Relaxed structures: I4/mcm Co2B(101) on Cmce KO(110)

2 cells of Co2B(101) on 1 of KO(110), with [010] along [1-10]; the film is strained by −1.1% and −2.3% in the plane and +1.9% along its normal. The learned potential PET-MAD placed the film on the substrate, for up to three pairs of terminations. DFT then relaxed up to 6 Å on each side of the interface, with the rest of the substrate held and the rest of the film rigid, and the same atoms of each slab alone.

The interface (14 B, 28 Co, 16 K and 16 O atoms), relaxed in r2SCAN+rVV10:
74
Lattice="4.8002 0 0 0 6.4235 0 0 0 43.2" pbc="T T F"
K 3.702 5.008 6.611
O 1.308 5.947 6.769
K 4.712 1.607 7.456
O 2.223 0.432 7.553
O 3.852 3.647 8.96
K 1.427 4.822 9.077
O 4.712 2.761 9.832
K 2.344 1.616 9.894
K 3.911 4.818 11.413
O 1.521 5.98 11.422
O 2.404 0.443 12.274
K 0.014 1.606 12.284
O 4.009 3.655 13.821
K 1.599 4.818 13.811
K 2.502 1.606 14.682
O 0.092 2.768 14.673
K 4.086 4.818 16.21
O 1.696 5.98 16.219
O 2.579 0.443 17.071
K 0.189 1.606 17.081
O 4.184 3.655 18.618
K 1.774 4.818 18.608
K 2.673 1.617 19.448
O 0.259 2.772 19.46
K 4.255 4.848 20.998
O 1.868 6 21.017
O 2.744 0.489 21.821
K 0.375 1.604 21.828
O 4.466 3.749 23.29
K 1.923 5.033 23.58
K 2.883 1.88 23.991
O 0.439 2.918 24.25
Co 0.36 2.988 26.131
Co 2.73 6.209 26.396
B 4.292 4.863 26.582
Co 0.302 0.397 26.735
B 1.913 1.677 26.67
Co 2.697 3.644 26.813
Co 3.53 1.671 27.88
Co 1.091 4.902 27.872
B 4.319 3.594 28.047
B 1.887 0.402 28.157
Co 1.084 2.313 28.4
Co 3.525 5.487 28.459
Co 0.326 0.317 29.534
Co 2.727 3.514 29.529
B 4.316 2.209 29.798
B 1.914 5.423 29.787
Co 2.719 0.916 30.036
Co 0.321 4.128 30.031
Co 1.101 2.154 31.147
Co 3.501 5.366 31.147
B 4.309 0.849 31.413
B 1.909 4.06 31.413
Co 3.501 2.755 31.68
Co 1.101 5.966 31.68
Co 2.718 0.782 32.782
Co 0.318 3.994 32.782
B 1.909 2.688 33.049
B 4.309 5.9 33.049
Co 0.318 1.382 33.316
Co 2.718 4.594 33.316
Co 3.501 2.622 34.418
Co 1.101 5.834 34.418
B 1.909 1.316 34.685
B 4.309 4.528 34.685
Co 3.501 0.01 34.952
Co 1.101 3.222 34.952
Co 0.318 1.25 36.054
Co 2.718 4.462 36.054
B 4.309 3.156 36.321
B 1.909 6.368 36.321
Co 2.718 1.85 36.587
Co 0.318 5.062 36.587

The slab of Cmce KO(110) alone (16 K and 16 O atoms), relaxed in r2SCAN+rVV10:
32
Lattice="4.8002 0 0 0 6.4235 0 0 0 30.72" pbc="T T F"
K 3.702 5.008 6.524
O 1.308 5.947 6.681
K 4.712 1.607 7.369
O 2.223 0.432 7.466
O 3.852 3.647 8.873
K 1.427 4.822 8.989
O 4.712 2.761 9.745
K 2.344 1.616 9.807
K 3.911 4.818 11.325
O 1.521 5.98 11.335
O 2.404 0.443 12.187
K 0.014 1.606 12.196
O 4.009 3.655 13.734
K 1.599 4.818 13.724
K 2.502 1.606 14.595
O 0.092 2.768 14.585
K 4.086 4.818 16.122
O 1.696 5.98 16.132
O 2.579 0.443 16.984
K 0.189 1.606 16.993
O 4.184 3.655 18.53
K 1.774 4.818 18.521
K 2.685 1.601 19.415
O 0.27 2.768 19.358
K 4.258 4.815 20.918
O 1.884 5.965 20.968
K 0.362 1.591 21.726
O 2.736 0.426 21.842
O 4.369 3.626 23.256
K 1.886 4.804 23.343
O 0.503 2.719 24.019
K 2.908 1.789 24.203

The strained slab of I4/mcm Co2B(101) alone (14 B and 28 Co atoms), relaxed in r2SCAN+rVV10:
42
Lattice="4.8002 0 0 0 6.4235 0 0 0 24" pbc="T T F"
Co 0.33 2.998 6.889
Co 2.731 6.21 6.889
B 1.932 1.668 7.188
B 4.332 4.88 7.188
Co 0.315 0.409 7.338
Co 2.715 3.62 7.338
Co 3.513 1.668 8.468
Co 1.113 4.879 8.468
B 1.9 0.372 8.71
B 4.301 3.584 8.71
Co 1.116 2.274 9.007
Co 3.516 5.486 9.007
Co 0.325 0.297 10.115
Co 2.725 3.508 10.115
B 4.315 2.2 10.37
B 1.915 5.411 10.37
Co 2.724 0.898 10.623
Co 0.324 4.109 10.623
Co 1.102 2.131 11.733
Co 3.502 5.343 11.733
B 4.31 0.825 12
B 1.91 4.037 12
Co 3.502 2.731 12.267
Co 1.102 5.943 12.267
Co 2.719 0.759 13.369
Co 0.319 3.971 13.369
B 1.91 2.665 13.636
B 4.31 5.877 13.636
Co 0.319 1.359 13.902
Co 2.719 4.571 13.902
Co 3.502 2.599 15.005
Co 1.102 5.81 15.005
B 1.91 1.293 15.271
B 4.31 4.505 15.271
Co 1.102 3.199 15.538
Co 3.502 6.41 15.538
Co 0.319 1.226 16.64
Co 2.719 4.438 16.64
B 4.31 3.132 16.907
B 1.91 6.344 16.907
Co 2.719 1.827 17.174
Co 0.319 5.038 17.174
